Orthorhombic Tl2PdO2 from first principles

This crystal was built from Rb2PdO2 (Immm; itself a constructed crystal) by replacing Rb by Tl.

We optimised the atoms and lattice with plane-wave PBEsol in VASP, keeping the symmetry. We then ran LMBJ (VASP) on the result. For comparison we relaxed it with the machine-learned potential MACE-MPA-0.

Computing times, on virtual CPUs of a shared Intel Xeon server
Method | k-points | One run
PBEsol (VASP) | 8×8×8 | not given
LMBJ (VASP) | 8×8×8 | not given
MACE-MPA-0 | n/a | under 1 s on 1 CPU
PBEsol+DMFT (w2dynamics) | 12×12×12 | 9.4 min on 8 CPUs
One run is the wall time to compute the 5-atom cell from scratch, at fixed geometry with those k-points, plus any analysis of its bands, orbitals and charges, which differs between methods. DMFT's k-points and times are for primitive cells, which can have fewer atoms, and one run covers its bands and all the iterations of its loop.

A machine-learned potential finds that this structure, once disturbed, distorts and gains at least 53 meV per atom. Spin-orbit coupling is left out of the properties listed below, though the crystal holds Tl. LMBJ is a local form of the modified Becke-Johnson model potential for band gaps.

Method | Band gap (eV) | Formation energy (eV/atom) | Volume per atom (Å³) | Highest TO phonon at Γ (cm⁻¹)
PBEsol | 0.00 | −0.494 | 16.70 | 451
LMBJ | 0.12 | n/a | n/a | n/a
MACE-MPA-0 | n/a | −0.566 | 18.03 | 376

It has no band gap in PBEsol. r2SCAN in the program VASP has no result, as it relaxes the crystal to another structure. Dynamical mean-field theory (PBEsol+DMFT in w2dynamics; U = 5.2 eV and J = 0.7 eV on Pd d; a static U of 8 eV on O p) describes the paramagnet at 600 K. Such results depend on U and J, and a gap is typically 0.6 eV off. The paramagnet is an insulator, whose gap is set by a wide band with few states. It has a gap of about 0.6 eV and no large unscreened d moment.

At 0 K, PBEsol finds it unstable, with imaginary vibration at the zone centre (down to 47i cm⁻¹).

The crystal is orthorhombic (Immm). Its primitive cell in JSON:
{"lattice_angstrom": [[3.1088, 0.0, 0.0], [-1.5544, 2.9073, 4.6186], [1.5544, -2.9073, 4.6186]], "species": ["O", "O", "Tl", "Tl", "Pd"], "fractional": [[0.2279, 0.2279, 0.7721], [0.7721, 0.7721, 0.2279], [0.0, 0.3212, 0.3212], [0.0, 0.6788, 0.6788], [0.5, 0.0, 0.0]]}